Relaxed structures from a DFT study of H2O adsorbed on Si-terminated tetragonal WSi2(112)

They can include metastable forms and reference structures, such as a clean host or a free molecule. Learned potentials proposed many of the starting structures, and made any amorphous part.

A slab (H2OSi60W24), relaxed in rev-vdW-DF2 with the first 48 atoms held:
87
Lattice="12.8777 0 0 -3.2607 9.6582 0 0 0 25" pbc="T T F"
Si 3.079 3.092 6
Si 9.518 3.092 6
Si -0.154 6.311 6
Si 6.285 6.311 6
Si 3.051 9.531 6
Si 9.49 9.531 6
Si 5.51 2.3 6.67
Si 11.949 2.3 6.67
Si 2.276 5.519 6.67
Si 8.715 5.519 6.67
Si -0.957 8.739 6.67
Si 5.482 8.739 6.67
W 1.479 1.485 7.322
W 7.918 1.485 7.322
W 4.685 4.705 7.322
W 11.124 4.705 7.322
W 1.451 7.924 7.322
W 7.89 7.924 7.322
Si 3.887 0.671 7.973
Si 10.326 0.671 7.973
Si 0.654 3.89 7.973
Si 7.093 3.89 7.973
Si 3.86 7.109 7.973
Si 10.299 7.109 7.973
Si 3.085 3.098 8.643
Si 9.524 3.098 8.643
Si -0.148 6.317 8.643
Si 6.29 6.317 8.643
Si 3.057 9.537 8.643
Si 9.496 9.537 8.643
W 5.493 2.283 9.294
W 11.932 2.283 9.294
W 2.26 5.503 9.294
W 8.699 5.503 9.294
W -0.973 8.722 9.294
W 5.465 8.722 9.294
Si 1.462 1.468 9.946
Si 7.901 1.468 9.946
Si 4.668 4.688 9.946
Si 11.107 4.688 9.946
Si 1.435 7.907 9.946
Si 7.874 7.907 9.946
Si 3.893 0.676 10.616
Si 10.332 0.676 10.616
Si 0.66 3.896 10.616
Si 7.099 3.896 10.616
Si 3.866 7.115 10.616
Si 10.304 7.115 10.616
W 3.076 3.09 11.274
W 9.516 3.086 11.271
W -0.156 6.309 11.271
W 6.281 6.308 11.273
W 3.052 9.528 11.287
W 9.486 9.527 11.272
Si 5.493 2.312 11.846
Si 11.943 2.298 11.88
Si 2.271 5.517 11.883
Si 8.714 5.521 11.877
Si -0.969 8.736 11.878
Si 5.479 8.73 11.882
Si 7.93 1.455 12.717
Si 1.435 7.888 12.75
Si 1.459 1.449 12.761
Si 4.669 4.67 12.766
Si 11.108 4.669 12.765
Si 7.879 7.889 12.758
W 3.915 0.705 13.18
W 10.355 0.704 13.18
W 0.683 3.924 13.178
W 7.125 3.918 13.185
W 3.892 7.139 13.186
W 10.328 7.141 13.184
Si 3.079 3.039 13.885
Si 9.525 3.043 13.891
Si -0.144 6.262 13.887
Si 6.292 6.254 13.891
Si 3.052 9.457 13.897
Si 9.498 9.488 13.889
Si 5.817 2.124 14.328
Si -0.727 2.214 14.386
Si 2.503 5.409 14.395
Si 8.923 5.424 14.374
Si -0.724 8.637 14.376
Si 5.718 8.627 14.384
H 4.489 1.545 16.375
O 5.342 2.036 16.37
H 5.143 2.947 16.673

A slab (H2OSi60W24), relaxed in rev-vdW-DF2 with the first 48 atoms held:
87
Lattice="12.8777 0 0 -3.2607 9.6582 0 0 0 25" pbc="T T F"
Si 3.079 3.092 6
Si 9.518 3.092 6
Si -0.154 6.311 6
Si 6.285 6.311 6
Si 3.051 9.531 6
Si 9.49 9.531 6
Si 5.51 2.3 6.67
Si 11.949 2.3 6.67
Si 2.276 5.519 6.67
Si 8.715 5.519 6.67
Si -0.957 8.739 6.67
Si 5.482 8.739 6.67
W 1.479 1.485 7.322
W 7.918 1.485 7.322
W 4.685 4.705 7.322
W 11.124 4.705 7.322
W 1.451 7.924 7.322
W 7.89 7.924 7.322
Si 3.887 0.671 7.973
Si 10.326 0.671 7.973
Si 0.654 3.89 7.973
Si 7.093 3.89 7.973
Si 3.86 7.109 7.973
Si 10.299 7.109 7.973
Si 3.085 3.098 8.643
Si 9.524 3.098 8.643
Si -0.148 6.317 8.643
Si 6.29 6.317 8.643
Si 3.057 9.537 8.643
Si 9.496 9.537 8.643
W 5.493 2.283 9.294
W 11.932 2.283 9.294
W 2.26 5.503 9.294
W 8.699 5.503 9.294
W -0.973 8.722 9.294
W 5.465 8.722 9.294
Si 1.462 1.468 9.946
Si 7.901 1.468 9.946
Si 4.668 4.688 9.946
Si 11.107 4.688 9.946
Si 1.435 7.907 9.946
Si 7.874 7.907 9.946
Si 3.893 0.676 10.616
Si 10.332 0.676 10.616
Si 0.66 3.896 10.616
Si 7.099 3.896 10.616
Si 3.866 7.115 10.616
Si 10.304 7.115 10.616
W 3.078 3.091 11.267
W 9.516 3.09 11.269
W -0.155 6.31 11.269
W 6.283 6.309 11.265
W 3.05 9.529 11.269
W 9.487 9.529 11.27
Si 5.505 2.3 11.885
Si 11.944 2.299 11.88
Si 2.275 5.518 11.886
Si 8.707 5.515 11.88
Si -0.962 8.738 11.881
Si 5.473 8.734 11.88
Si 1.463 1.459 12.772
Si 7.905 1.456 12.768
Si 4.674 4.681 12.755
Si 11.107 4.678 12.77
Si 1.435 7.896 12.768
Si 7.872 7.888 12.752
W 3.917 0.704 13.178
W 10.356 0.701 13.177
W 0.683 3.924 13.176
W 7.125 3.922 13.174
W 3.89 7.142 13.178
W 10.325 7.142 13.178
Si 3.092 3.064 13.88
Si 9.527 3.066 13.883
Si 6.273 6.247 13.95
Si -0.148 6.281 13.882
Si 3.065 9.492 13.88
Si 9.492 9.496 13.883
Si 5.704 2.206 14.399
Si 12.115 2.242 14.386
Si 2.431 5.455 14.404
Si 8.849 5.484 14.385
Si 5.713 8.625 14.372
Si -0.8 8.686 14.388
H 5.8 4.633 16.127
O 5.659 5.6 16.215
H 4.686 5.716 16.168

A slab (H2OSi60W24), relaxed in rev-vdW-DF2 with the first 48 atoms held:
87
Lattice="12.8777 0 0 -3.2607 9.6582 0 0 0 25" pbc="T T F"
Si 3.079 3.092 6
Si 9.518 3.092 6
Si -0.154 6.311 6
Si 6.285 6.311 6
Si 3.051 9.531 6
Si 9.49 9.531 6
Si 5.51 2.3 6.67
Si 11.949 2.3 6.67
Si 2.276 5.519 6.67
Si 8.715 5.519 6.67
Si -0.957 8.739 6.67
Si 5.482 8.739 6.67
W 1.479 1.485 7.322
W 7.918 1.485 7.322
W 4.685 4.705 7.322
W 11.124 4.705 7.322
W 1.451 7.924 7.322
W 7.89 7.924 7.322
Si 3.887 0.671 7.973
Si 10.326 0.671 7.973
Si 0.654 3.89 7.973
Si 7.093 3.89 7.973
Si 3.86 7.109 7.973
Si 10.299 7.109 7.973
Si 3.085 3.098 8.643
Si 9.524 3.098 8.643
Si -0.148 6.317 8.643
Si 6.29 6.317 8.643
Si 3.057 9.537 8.643
Si 9.496 9.537 8.643
W 5.493 2.283 9.294
W 11.932 2.283 9.294
W 2.26 5.503 9.294
W 8.699 5.503 9.294
W -0.973 8.722 9.294
W 5.465 8.722 9.294
Si 1.462 1.468 9.946
Si 7.901 1.468 9.946
Si 4.668 4.688 9.946
Si 11.107 4.688 9.946
Si 1.435 7.907 9.946
Si 7.874 7.907 9.946
Si 3.893 0.676 10.616
Si 10.332 0.676 10.616
Si 0.66 3.896 10.616
Si 7.099 3.896 10.616
Si 3.866 7.115 10.616
Si 10.304 7.115 10.616
W 3.077 3.089 11.276
W 9.516 3.086 11.27
W -0.156 6.309 11.271
W 6.281 6.309 11.272
W 3.051 9.529 11.282
W 9.487 9.527 11.271
Si 5.5 2.308 11.841
Si 11.942 2.298 11.881
Si 2.27 5.518 11.881
Si 8.713 5.521 11.877
Si -0.97 8.736 11.879
Si 5.479 8.732 11.883
Si 7.922 1.458 12.733
Si 1.461 1.452 12.763
Si 4.669 4.676 12.763
Si 11.107 4.67 12.766
Si 1.436 7.89 12.753
Si 7.876 7.891 12.762
W 3.915 0.704 13.179
W 10.354 0.703 13.18
W 0.685 3.923 13.179
W 7.123 3.918 13.185
W 3.891 7.14 13.183
W 10.327 7.141 13.184
Si 3.086 3.046 13.889
Si 9.524 3.048 13.889
Si -0.145 6.264 13.887
Si 6.29 6.261 13.89
Si 3.058 9.48 13.887
Si 9.498 9.49 13.887
Si 5.735 2.184 14.333
Si -0.73 2.216 14.388
Si 2.494 5.42 14.389
Si 8.911 5.432 14.376
Si -0.727 8.638 14.378
Si 5.697 8.641 14.391
H 4.641 1.245 16.409
O 5.307 1.971 16.404
H 6.093 1.639 16.884

A slab (H2OSi60W24), relaxed in rev-vdW-DF2 with the first 48 atoms held:
87
Lattice="12.8777 0 0 -3.2607 9.6582 0 0 0 25" pbc="T T F"
Si 3.079 3.092 6
Si 9.518 3.092 6
Si -0.154 6.311 6
Si 6.285 6.311 6
Si 3.051 9.531 6
Si 9.49 9.531 6
Si 5.51 2.3 6.67
Si 11.949 2.3 6.67
Si 2.276 5.519 6.67
Si 8.715 5.519 6.67
Si -0.957 8.739 6.67
Si 5.482 8.739 6.67
W 1.479 1.485 7.322
W 7.918 1.485 7.322
W 4.685 4.705 7.322
W 11.124 4.705 7.322
W 1.451 7.924 7.322
W 7.89 7.924 7.322
Si 3.887 0.671 7.973
Si 10.326 0.671 7.973
Si 0.654 3.89 7.973
Si 7.093 3.89 7.973
Si 3.86 7.109 7.973
Si 10.299 7.109 7.973
Si 3.085 3.098 8.643
Si 9.524 3.098 8.643
Si -0.148 6.317 8.643
Si 6.29 6.317 8.643
Si 3.057 9.537 8.643
Si 9.496 9.537 8.643
W 5.493 2.283 9.294
W 11.932 2.283 9.294
W 2.26 5.503 9.294
W 8.699 5.503 9.294
W -0.973 8.722 9.294
W 5.465 8.722 9.294
Si 1.462 1.468 9.946
Si 7.901 1.468 9.946
Si 4.668 4.688 9.946
Si 11.107 4.688 9.946
Si 1.435 7.907 9.946
Si 7.874 7.907 9.946
Si 3.893 0.676 10.616
Si 10.332 0.676 10.616
Si 0.66 3.896 10.616
Si 7.099 3.896 10.616
Si 3.866 7.115 10.616
Si 10.304 7.115 10.616
W 3.078 3.091 11.269
W 9.516 3.09 11.265
W -0.157 6.309 11.27
W 6.284 6.31 11.268
W 3.05 9.529 11.266
W 9.489 9.529 11.269
Si 5.509 2.298 11.886
Si 11.941 2.295 11.88
Si 2.272 5.518 11.881
Si 8.706 5.515 11.88
Si -0.961 8.738 11.88
Si 5.478 8.739 11.886
Si 1.462 1.459 12.771
Si 7.906 1.462 12.756
Si 4.668 4.677 12.77
Si 11.104 4.67 12.754
Si 1.436 7.899 12.774
Si 7.877 7.895 12.769
W 3.917 0.703 13.176
W 10.358 0.702 13.174
W 0.68 3.922 13.177
W 7.123 3.922 13.178
W 3.89 7.142 13.177
W 10.328 7.139 13.178
Si 3.085 3.065 13.881
Si -0.153 6.281 13.883
Si 6.299 6.275 13.879
Si 3.066 9.506 13.879
Si 9.499 9.509 13.882
Si 9.505 3.029 13.95
Si 5.649 2.247 14.405
Si 12.065 2.28 14.385
Si 8.935 5.413 14.374
Si 2.416 5.481 14.389
Si -0.808 8.695 14.387
Si 5.664 8.652 14.401
H 9.019 1.409 16.123
O 8.883 2.377 16.208
H 7.911 2.499 16.159

A slab (H2OSi60W24), relaxed in rev-vdW-DF2 with the first 48 atoms held:
87
Lattice="12.8777 0 0 -3.2607 9.6582 0 0 0 25" pbc="T T F"
Si 3.079 3.092 6
Si 9.518 3.092 6
Si -0.154 6.311 6
Si 6.285 6.311 6
Si 3.051 9.531 6
Si 9.49 9.531 6
Si 5.51 2.3 6.67
Si 11.949 2.3 6.67
Si 2.276 5.519 6.67
Si 8.715 5.519 6.67
Si -0.957 8.739 6.67
Si 5.482 8.739 6.67
W 1.479 1.485 7.322
W 7.918 1.485 7.322
W 4.685 4.705 7.322
W 11.124 4.705 7.322
W 1.451 7.924 7.322
W 7.89 7.924 7.322
Si 3.887 0.671 7.973
Si 10.326 0.671 7.973
Si 0.654 3.89 7.973
Si 7.093 3.89 7.973
Si 3.86 7.109 7.973
Si 10.299 7.109 7.973
Si 3.085 3.098 8.643
Si 9.524 3.098 8.643
Si -0.148 6.317 8.643
Si 6.29 6.317 8.643
Si 3.057 9.537 8.643
Si 9.496 9.537 8.643
W 5.493 2.283 9.294
W 11.932 2.283 9.294
W 2.26 5.503 9.294
W 8.699 5.503 9.294
W -0.973 8.722 9.294
W 5.465 8.722 9.294
Si 1.462 1.468 9.946
Si 7.901 1.468 9.946
Si 4.668 4.688 9.946
Si 11.107 4.688 9.946
Si 1.435 7.907 9.946
Si 7.874 7.907 9.946
Si 3.893 0.676 10.616
Si 10.332 0.676 10.616
Si 0.66 3.896 10.616
Si 7.099 3.896 10.616
Si 3.866 7.115 10.616
Si 10.304 7.115 10.616
W 3.078 3.09 11.282
W 9.514 3.088 11.271
W -0.157 6.309 11.275
W 6.283 6.306 11.27
W 3.048 9.528 11.272
W 9.488 9.528 11.271
Si 2.268 5.527 11.844
Si 5.507 2.293 11.883
Si 11.935 2.297 11.879
Si 8.709 5.517 11.881
Si -0.964 8.737 11.881
Si 5.48 8.74 11.878
Si 4.689 4.676 12.733
Si 1.463 1.451 12.754
Si 7.903 1.452 12.762
Si 11.105 4.672 12.762
Si 1.435 7.895 12.763
Si 7.873 7.89 12.766
W 3.918 0.701 13.183
W 10.354 0.702 13.184
W 0.681 3.924 13.178
W 7.12 3.922 13.18
W 3.89 7.137 13.185
W 10.328 7.143 13.179
Si 3.084 3.041 13.887
Si 9.525 3.052 13.887
Si -0.149 6.268 13.887
Si 6.291 6.266 13.89
Si 3.057 9.479 13.89
Si 9.498 9.485 13.887
Si 2.502 5.401 14.336
Si -0.705 2.202 14.378
Si 5.724 2.202 14.392
Si 8.911 5.438 14.389
Si -0.747 8.645 14.389
Si 5.677 8.651 14.377
H 1.323 4.472 16.37
O 2.017 5.17 16.405
H 2.768 4.799 16.909
